Relaxed structures from a DFT study of Mo(acac)2 adsorbed on Mo(321)

They can include metastable forms and reference structures, such as a clean host or a free molecule. Learned potentials proposed many of the starting structures, and made any amorphous part.

A slab (C10H14Mo100O4, net moment 0.2 μB), relaxed in rev-vdW-DF2 with the first 45 atoms held:
128
Lattice="13.6343 0 0 -5.9991 12.2436 0 0 0 25" pbc="T T F"
Mo 0 0 6
Mo 2.363 1.36 6
Mo 4.727 2.721 6
Mo 7.09 4.081 6
Mo 9.453 5.442 6
Mo -1.818 6.802 6
Mo 0.545 8.162 6
Mo 2.909 9.523 6
Mo 5.272 10.883 6
Mo 9.271 0.291 6.841
Mo 11.635 1.652 6.841
Mo 0.364 3.012 6.841
Mo 2.727 4.373 6.841
Mo 5.09 5.733 6.841
Mo 7.453 7.093 6.841
Mo -3.818 8.454 6.841
Mo -1.454 9.814 6.841
Mo 0.909 11.175 6.841
Mo 4.908 0.583 7.683
Mo 7.272 1.943 7.683
Mo 9.635 3.304 7.683
Mo -1.636 4.664 7.683
Mo 0.727 6.025 7.683
Mo 3.09 7.385 7.683
Mo 5.454 8.745 7.683
Mo 7.817 10.106 7.683
Mo -3.454 11.466 7.683
Mo 0.545 0.875 8.525
Mo 2.909 2.235 8.525
Mo 5.272 3.595 8.525
Mo 7.635 4.956 8.525
Mo 9.998 6.316 8.525
Mo -1.272 7.677 8.525
Mo 1.091 9.037 8.525
Mo 3.454 10.397 8.525
Mo 5.817 11.758 8.525
Mo 9.817 1.166 9.366
Mo 12.18 2.526 9.366
Mo 0.909 3.887 9.366
Mo 3.272 5.247 9.366
Mo 5.636 6.608 9.366
Mo 7.999 7.968 9.366
Mo -3.272 9.328 9.366
Mo -0.909 10.689 9.366
Mo 1.454 12.049 9.366
Mo 3.099 0.119 10.22
Mo 5.464 1.48 10.216
Mo 7.827 2.829 10.181
Mo 10.181 4.192 10.227
Mo -1.087 5.556 10.211
Mo 1.277 6.915 10.208
Mo 3.652 8.277 10.213
Mo 6.006 9.637 10.226
Mo -5.266 10.997 10.225
Mo 12.393 0.414 11.078
Mo 1.118 1.779 11.065
Mo 3.484 3.143 11.07
Mo 5.861 4.495 11.053
Mo 8.199 5.873 11.058
Mo -3.07 7.23 11.07
Mo -0.691 8.588 11.06
Mo 1.679 9.938 11.071
Mo 4.037 11.297 11.086
Mo 8.012 0.706 11.862
Mo 10.35 2.033 11.889
Mo -0.913 3.411 11.928
Mo 1.448 4.781 11.891
Mo 3.836 6.139 11.89
Mo 6.2 7.499 11.9
Mo 8.553 8.89 11.921
Mo -2.694 10.242 11.914
Mo -0.333 11.59 11.899
Mo 6.035 2.339 12.734
Mo 10.751 5.09 12.732
Mo 3.646 0.981 12.769
Mo 8.382 3.738 12.773
Mo -0.537 6.423 12.775
Mo 1.845 7.788 12.75
Mo 4.225 9.127 12.788
Mo 6.571 10.495 12.812
Mo -4.71 11.862 12.798
Mo 3.954 3.958 13.439
Mo 12.896 1.232 13.483
Mo 1.602 2.588 13.478
Mo 6.317 5.345 13.532
Mo -2.496 8.094 13.461
Mo -0.176 9.402 13.486
Mo 2.174 10.787 13.476
Mo 4.528 12.142 13.483
Mo 8.786 6.731 13.559
Mo 6.201 0.171 14.215
Mo -0.335 4.23 14.247
Mo 1.948 5.588 14.205
Mo -2.142 11.085 14.23
Mo 4.324 6.941 14.278
Mo 6.757 8.291 14.314
Mo -4.496 9.704 14.265
Mo 8.498 1.555 14.372
Mo 10.929 2.889 14.356
Mo 8.522 4.413 15.274
O 9.089 6.402 15.633
O 6.578 5.035 15.657
C 6.069 6.318 15.946
H 3.796 6.075 16.05
C 8.337 7.5 16.045
O 10.386 4.038 16.115
O 7.855 2.705 16.182
H -3.633 8.95 16.174
C 6.956 7.384 16.381
C 8.578 1.591 16.561
C 10.008 1.683 16.605
C 10.866 2.816 16.561
C 4.755 6.233 16.684
C 9.176 8.496 16.798
H 10.505 0.761 16.926
H -0.815 3.643 16.962
H 6.807 0.469 17.06
H 6.569 8.076 17.135
H 8.566 9.296 17.238
H 4.726 5.315 17.294
H 4.583 7.116 17.313
C 7.84 0.605 17.423
H 12.642 1.918 17.377
C 12.126 2.887 17.374
H 2.343 11.872 17.406
H -3.893 7.988 17.599
H 11.905 3.176 18.419
H 7.785 0.958 18.47

A slab (C10H14Mo100O4), relaxed in rev-vdW-DF2 with the first 45 atoms held:
128
Lattice="13.6343 0 0 -5.9991 12.2436 0 0 0 25" pbc="T T F"
Mo 0 0 6
Mo 2.363 1.36 6
Mo 4.727 2.721 6
Mo 7.09 4.081 6
Mo 9.453 5.442 6
Mo -1.818 6.802 6
Mo 0.545 8.162 6
Mo 2.909 9.523 6
Mo 5.272 10.883 6
Mo 9.271 0.291 6.841
Mo 11.635 1.652 6.841
Mo 0.364 3.012 6.841
Mo 2.727 4.373 6.841
Mo 5.09 5.733 6.841
Mo 7.453 7.093 6.841
Mo -3.818 8.454 6.841
Mo -1.454 9.814 6.841
Mo 0.909 11.175 6.841
Mo 4.908 0.583 7.683
Mo 7.272 1.943 7.683
Mo 9.635 3.304 7.683
Mo -1.636 4.664 7.683
Mo 0.727 6.025 7.683
Mo 3.09 7.385 7.683
Mo 5.454 8.745 7.683
Mo 7.817 10.106 7.683
Mo -3.454 11.466 7.683
Mo 0.545 0.875 8.525
Mo 2.909 2.235 8.525
Mo 5.272 3.595 8.525
Mo 7.635 4.956 8.525
Mo 9.998 6.316 8.525
Mo -1.272 7.677 8.525
Mo 1.091 9.037 8.525
Mo 3.454 10.397 8.525
Mo 5.817 11.758 8.525
Mo 9.817 1.166 9.366
Mo 12.18 2.526 9.366
Mo 0.909 3.887 9.366
Mo 3.272 5.247 9.366
Mo 5.636 6.608 9.366
Mo 7.999 7.968 9.366
Mo -3.272 9.328 9.366
Mo -0.909 10.689 9.366
Mo 1.454 12.049 9.366
Mo 3.092 0.111 10.208
Mo 5.457 1.476 10.213
Mo 7.829 2.835 10.204
Mo 10.192 4.193 10.211
Mo -1.078 5.557 10.213
Mo 1.279 6.923 10.225
Mo 3.636 8.28 10.22
Mo 5.988 9.629 10.189
Mo -5.269 10.992 10.205
Mo 12.364 0.423 11.073
Mo 1.101 1.778 11.086
Mo 3.467 3.14 11.08
Mo 5.846 4.499 11.062
Mo 8.217 5.854 11.057
Mo -3.045 7.229 11.069
Mo -0.692 8.599 11.07
Mo 1.672 9.949 11.075
Mo 4.032 11.308 11.073
Mo 8.553 8.826 11.845
Mo 8.033 0.724 11.905
Mo 10.412 2.069 11.912
Mo -0.853 3.444 11.918
Mo 1.49 4.802 11.907
Mo 3.826 6.136 11.884
Mo 6.183 7.481 11.867
Mo -2.712 10.226 11.914
Mo -0.349 11.591 11.91
Mo 6.57 10.469 12.738
Mo -4.71 11.831 12.698
Mo 3.629 0.99 12.766
Mo 5.999 2.353 12.759
Mo 8.376 3.722 12.755
Mo 10.75 5.07 12.76
Mo -0.54 6.44 12.779
Mo 1.82 7.781 12.751
Mo 4.194 9.138 12.803
Mo 3.971 3.994 13.489
Mo 6.356 5.327 13.46
Mo 8.719 6.735 13.467
Mo -2.536 8.094 13.492
Mo -0.178 9.438 13.468
Mo 2.167 10.84 13.545
Mo 12.882 1.246 13.61
Mo 1.623 2.544 13.616
Mo 4.505 12.142 13.618
Mo 6.18 0.223 14.214
Mo 8.52 1.612 14.222
Mo 10.892 2.936 14.221
Mo -0.363 4.291 14.217
Mo 2.025 5.637 14.212
Mo 4.358 7.074 14.29
Mo 6.789 8.268 14.291
Mo -4.51 9.716 14.252
Mo -2.232 11.175 14.351
Mo 6.888 11.092 15.237
C 3.966 9.046 15.438
C 3.701 10.531 15.402
O -0.134 0.773 15.539
O 4.864 11.366 15.513
C 1.145 1.454 15.628
H 3.04 8.557 15.791
C 2.291 0.565 15.903
C 5.165 8.469 16.056
O 6.333 9.24 16.059
O -4.86 10.646 16.085
C -3.703 11.422 16.148
H 3.174 1.105 16.251
H -1.684 10.425 16.256
H 0.156 3.178 16.526
H 1.798 10.447 16.483
C 2.784 10.932 16.564
H 2.636 12.023 16.587
C 0.995 2.487 16.747
H 1.91 3.085 16.858
C -2.56 10.793 16.903
H 4.247 6.867 17.192
C 5.053 7.612 17.297
H -2.908 9.879 17.401
H 5.994 7.077 17.482
H 3.253 10.618 17.518
H -2.107 11.481 17.632
H 0.762 1.991 17.709
H 4.817 8.239 18.177

A slab (C10H14Mo100O4), relaxed in rev-vdW-DF2 with the first 45 atoms held:
128
Lattice="13.6343 0 0 -5.9991 12.2436 0 0 0 25" pbc="T T F"
Mo 0 0 6
Mo 2.363 1.36 6
Mo 4.727 2.721 6
Mo 7.09 4.081 6
Mo 9.453 5.442 6
Mo -1.818 6.802 6
Mo 0.545 8.162 6
Mo 2.909 9.523 6
Mo 5.272 10.883 6
Mo 9.271 0.291 6.841
Mo 11.635 1.652 6.841
Mo 0.364 3.012 6.841
Mo 2.727 4.373 6.841
Mo 5.09 5.733 6.841
Mo 7.453 7.093 6.841
Mo -3.818 8.454 6.841
Mo -1.454 9.814 6.841
Mo 0.909 11.175 6.841
Mo 4.908 0.583 7.683
Mo 7.272 1.943 7.683
Mo 9.635 3.304 7.683
Mo -1.636 4.664 7.683
Mo 0.727 6.025 7.683
Mo 3.09 7.385 7.683
Mo 5.454 8.745 7.683
Mo 7.817 10.106 7.683
Mo -3.454 11.466 7.683
Mo 0.545 0.875 8.525
Mo 2.909 2.235 8.525
Mo 5.272 3.595 8.525
Mo 7.635 4.956 8.525
Mo 9.998 6.316 8.525
Mo -1.272 7.677 8.525
Mo 1.091 9.037 8.525
Mo 3.454 10.397 8.525
Mo 5.817 11.758 8.525
Mo 9.817 1.166 9.366
Mo 12.18 2.526 9.366
Mo 0.909 3.887 9.366
Mo 3.272 5.247 9.366
Mo 5.636 6.608 9.366
Mo 7.999 7.968 9.366
Mo -3.272 9.328 9.366
Mo -0.909 10.689 9.366
Mo 1.454 12.049 9.366
Mo 3.085 0.107 10.195
Mo 5.454 1.47 10.215
Mo 7.818 2.832 10.213
Mo 10.19 4.197 10.21
Mo -1.075 5.554 10.207
Mo 1.279 6.912 10.209
Mo 3.647 8.276 10.212
Mo 6.007 9.646 10.22
Mo -5.268 11.004 10.219
Mo 12.396 0.425 11.074
Mo 1.126 1.786 11.083
Mo 3.463 3.141 11.095
Mo 5.823 4.502 11.092
Mo 8.21 5.858 11.06
Mo -3.056 7.217 11.061
Mo -0.69 8.579 11.059
Mo 1.675 9.945 11.062
Mo 4.032 11.319 11.065
Mo 8.019 0.706 11.909
Mo 10.386 2.071 11.901
Mo -0.877 3.439 11.917
Mo 1.509 4.785 11.918
Mo 3.837 6.167 11.915
Mo 6.208 7.509 11.907
Mo 8.549 8.854 11.877
Mo -2.724 10.2 11.864
Mo -0.345 11.557 11.865
Mo 6.016 2.323 12.741
Mo 6.543 10.494 12.741
Mo 3.66 0.939 12.762
Mo 8.368 3.697 12.761
Mo 10.724 5.064 12.759
Mo -0.529 6.436 12.757
Mo 1.837 7.796 12.762
Mo 4.186 9.158 12.77
Mo -4.714 11.855 12.797
Mo 12.882 1.312 13.545
Mo 6.374 5.361 13.457
Mo 8.725 6.713 13.475
Mo -2.555 8.047 13.46
Mo -0.187 9.444 13.476
Mo 2.183 10.794 13.48
Mo 4.53 12.162 13.476
Mo 1.597 2.621 13.63
Mo 3.996 3.963 13.669
Mo 10.877 2.921 14.228
Mo -0.375 4.332 14.223
Mo 2.002 5.649 14.23
Mo 4.348 7.006 14.224
Mo 6.74 8.355 14.212
Mo 6.247 0.213 14.315
Mo 8.494 1.57 14.306
Mo -4.57 9.769 14.28
Mo -2.109 10.976 14.278
Mo 3.919 1.511 15.273
C 0.74 0.99 15.4
C -5.002 11.746 15.411
O 1.906 1.82 15.525
O 4.645 3.38 15.671
H 7.698 11.259 15.743
C -3.817 11.148 16.031
O -2.65 11.906 16.049
O 5.729 0.881 16.148
H 5.56 5.923 16.142
C 7.01 1.534 16.235
C 5.789 3.771 16.321
H 12.474 0.895 16.485
C 6.887 2.973 16.475
C -0.175 1.378 16.568
H -0.321 2.469 16.602
C 5.69 5.132 16.924
H 7.739 3.438 16.977
H 8.887 9.526 17.131
H 1.903 11.987 17.083
C 7.855 0.821 17.288
H 8.885 1.213 17.29
C -3.949 10.276 17.26
H 0.296 1.055 17.518
H 6.597 5.386 17.487
H -3.007 9.746 17.459
H 4.813 5.194 17.588
H -4.209 10.891 18.142
H 7.427 0.976 18.295

A slab (C10H14Mo100O4), relaxed in rev-vdW-DF2 with the first 45 atoms held:
128
Lattice="13.6343 0 0 -5.9991 12.2436 0 0 0 25" pbc="T T F"
Mo 0 0 6
Mo 2.363 1.36 6
Mo 4.727 2.721 6
Mo 7.09 4.081 6
Mo 9.453 5.442 6
Mo -1.818 6.802 6
Mo 0.545 8.162 6
Mo 2.909 9.523 6
Mo 5.272 10.883 6
Mo 9.271 0.291 6.841
Mo 11.635 1.652 6.841
Mo 0.364 3.012 6.841
Mo 2.727 4.373 6.841
Mo 5.09 5.733 6.841
Mo 7.453 7.093 6.841
Mo -3.818 8.454 6.841
Mo -1.454 9.814 6.841
Mo 0.909 11.175 6.841
Mo 4.908 0.583 7.683
Mo 7.272 1.943 7.683
Mo 9.635 3.304 7.683
Mo -1.636 4.664 7.683
Mo 0.727 6.025 7.683
Mo 3.09 7.385 7.683
Mo 5.454 8.745 7.683
Mo 7.817 10.106 7.683
Mo -3.454 11.466 7.683
Mo 0.545 0.875 8.525
Mo 2.909 2.235 8.525
Mo 5.272 3.595 8.525
Mo 7.635 4.956 8.525
Mo 9.998 6.316 8.525
Mo -1.272 7.677 8.525
Mo 1.091 9.037 8.525
Mo 3.454 10.397 8.525
Mo 5.817 11.758 8.525
Mo 9.817 1.166 9.366
Mo 12.18 2.526 9.366
Mo 0.909 3.887 9.366
Mo 3.272 5.247 9.366
Mo 5.636 6.608 9.366
Mo 7.999 7.968 9.366
Mo -3.272 9.328 9.366
Mo -0.909 10.689 9.366
Mo 1.454 12.049 9.366
Mo 3.102 0.118 10.206
Mo 5.467 1.476 10.214
Mo 7.828 2.841 10.228
Mo 10.185 4.197 10.229
Mo -1.098 5.546 10.184
Mo 1.276 6.911 10.207
Mo 3.643 8.267 10.209
Mo 6.006 9.633 10.214
Mo -5.259 10.995 10.202
Mo 12.387 0.414 11.061
Mo 1.119 1.778 11.068
Mo 3.498 3.153 11.071
Mo 5.858 4.512 11.069
Mo 8.217 5.863 11.079
Mo -3.066 7.225 11.08
Mo -0.719 8.593 11.06
Mo 1.653 9.94 11.08
Mo 4.012 11.295 11.069
Mo 8.033 0.705 11.906
Mo 10.382 2.049 11.876
Mo -0.91 3.415 11.876
Mo 1.462 4.751 11.85
Mo 3.839 6.14 11.915
Mo 6.221 7.499 11.923
Mo 8.572 8.882 11.913
Mo -2.679 10.246 11.912
Mo -0.307 11.61 11.916
Mo -0.543 6.426 12.734
Mo 1.834 7.753 12.695
Mo -4.712 11.879 12.749
Mo 3.656 0.997 12.757
Mo 6.004 2.362 12.777
Mo 8.372 3.681 12.754
Mo 10.728 5.083 12.803
Mo 4.189 9.132 12.765
Mo 6.537 10.522 12.755
Mo 12.867 1.257 13.5
Mo 1.604 2.66 13.469
Mo 4.007 4.024 13.493
Mo 6.376 5.341 13.471
Mo 4.513 12.112 13.487
Mo 8.782 6.651 13.611
Mo -2.595 8.162 13.579
Mo -0.175 9.427 13.593
Mo 2.188 10.697 13.61
Mo 6.175 0.215 14.221
Mo 8.544 1.508 14.202
Mo 6.714 8.361 14.211
Mo -4.6 9.797 14.214
Mo -2.202 11.143 14.224
Mo 10.984 2.823 14.277
Mo -0.33 4.267 14.263
Mo 2.008 5.639 14.264
Mo 4.285 7.073 14.358
Mo -0.244 7.059 15.219
C 10.117 5.606 15.287
O 0.405 8.973 15.54
C 11.25 4.673 15.644
C -3.433 7.036 15.605
O -2.177 7.631 15.582
C 1.694 9.624 15.629
H 9.175 5.165 15.651
O -1.117 5.25 15.91
C 2.821 8.709 15.899
O 1.624 6.564 16.09
C 2.801 7.321 16.142
H 10.356 2.718 16.293
H 4.82 6.338 16.296
H 3.714 9.23 16.254
H 0.743 11.361 16.539
C 10.895 3.647 16.705
H 9.359 8.691 16.738
H 8.364 7.201 16.751
C 9.394 7.586 16.762
C 1.574 10.658 16.75
H 2.499 11.243 16.849
C 3.926 6.685 16.924
H 11.8 3.29 17.211
H 10.163 4.022 17.44
H 3.567 5.761 17.397
H 9.878 7.291 17.714
H 4.351 7.363 17.679
H 1.347 10.165 17.715
